Relaxed crystal structures

BeAs2 (C2/c), relaxed in r2SCAN:
{"group": "C2/c", "cell": {"a": 10.694, "b": 10.692, "c": 8.369, "beta": 108.61}, "sites": [["Be", "8f", 0.5826, 0.3138, 0.0754], ["Be", "8f", 0.83, 0.5611, 0.0758], ["As", "4e", 0, 0.9254, 0.25], ["As", "4e", 0, 0.4497, 0.25], ["As", "8f", 0.2619, 0.1878, 0.2496], ["As", "8f", 0.8309, 0.0627, 0.0727], ["As", "8f", 0.0798, 0.3125, 0.0705]]}

BeSbAs (P41212), relaxed in r2SCAN:
{"group": "P4_12_12", "cell": {"a": 5.366, "c": 19.194}, "sites": [["Be", "8b", 0.1663, 0.6637, 0.0607], ["Sb", "8b", 0.8424, 0.3411, 0.0462], ["As", "8b", 1.0303, -0.0158, 0.1253]]}

BeSb2 (P41212), relaxed in r2SCAN:
{"group": "P4_12_12", "cell": {"a": 5.677, "c": 19.875}, "sites": [["Be", "8b", 0.1591, 0.6562, 0.0545], ["Sb", "8b", 0.8493, 0.3463, 0.0425], ["Sb", "8b", 0.031, 0.9819, 0.1254]]}

OsBeSi (Fdd2), relaxed in r2SCAN:
{"group": "Fdd2", "cell": {"a": 8.187, "b": 4.361, "c": 7.621}, "sites": [["Os", "8a", 0, 0, 0], ["Be", "8a", 0, 0, 0.3308], ["Si", "8a", 0, 0, 0.6584]]}

RuBeSi (Fdd2), relaxed in r2SCAN:
{"group": "Fdd2", "cell": {"a": 8.134, "b": 4.353, "c": 7.547}, "sites": [["Ru", "8a", 0, 0, 0], ["Be", "8a", 0, 0, 0.3295], ["Si", "8a", 0, 0, 0.6595]]}

OsBeSi (I4mm), relaxed in r2SCAN:
{"group": "I4mm", "cell": {"a": 2.988, "c": 7.592}, "sites": [["Os", "2a", 0, 0, 0], ["Be", "2a", 0, 0, 0.3363], ["Si", "2a", 0, 0, 0.6712]]}

OsBeGe (Fdd2), relaxed in r2SCAN:
{"group": "Fdd2", "cell": {"a": 8.272, "b": 4.49, "c": 7.888}, "sites": [["Os", "8a", 0, 0, 0], ["Be", "8a", 0, 0, 0.3215], ["Ge", "8a", 0, 0, 0.6505]]}

OsBeGe (I4mm), relaxed in r2SCAN:
{"group": "I4mm", "cell": {"a": 3.049, "c": 7.822}, "sites": [["Os", "2a", 0, 0, 0], ["Be", "2a", 0, 0, 0.3472], ["Ge", "2a", 0, 0, 0.6768]]}

OsBeGe (P4/nmm), relaxed in r2SCAN:
{"group": "P4/nmm", "origin": 2, "cell": {"a": 3.167, "c": 7.589}, "sites": [["Be", "2a", 0.75, 0.25, 0], ["Os", "2c", 0.25, 0.25, 0.2449], ["Ge", "2c", 0.25, 0.25, 0.6086]]}

OsBeGe (P3112), relaxed in r2SCAN:
{"group": "P3_112", "cell": {"a": 4.48, "c": 6.306}, "sites": [["Os", "3a", 0.5028, 0.4972, "1/3"], ["Be", "3a", 0.827, 0.173, "1/3"], ["Ge", "3a", 0.1584, 0.8416, "1/3"]]}
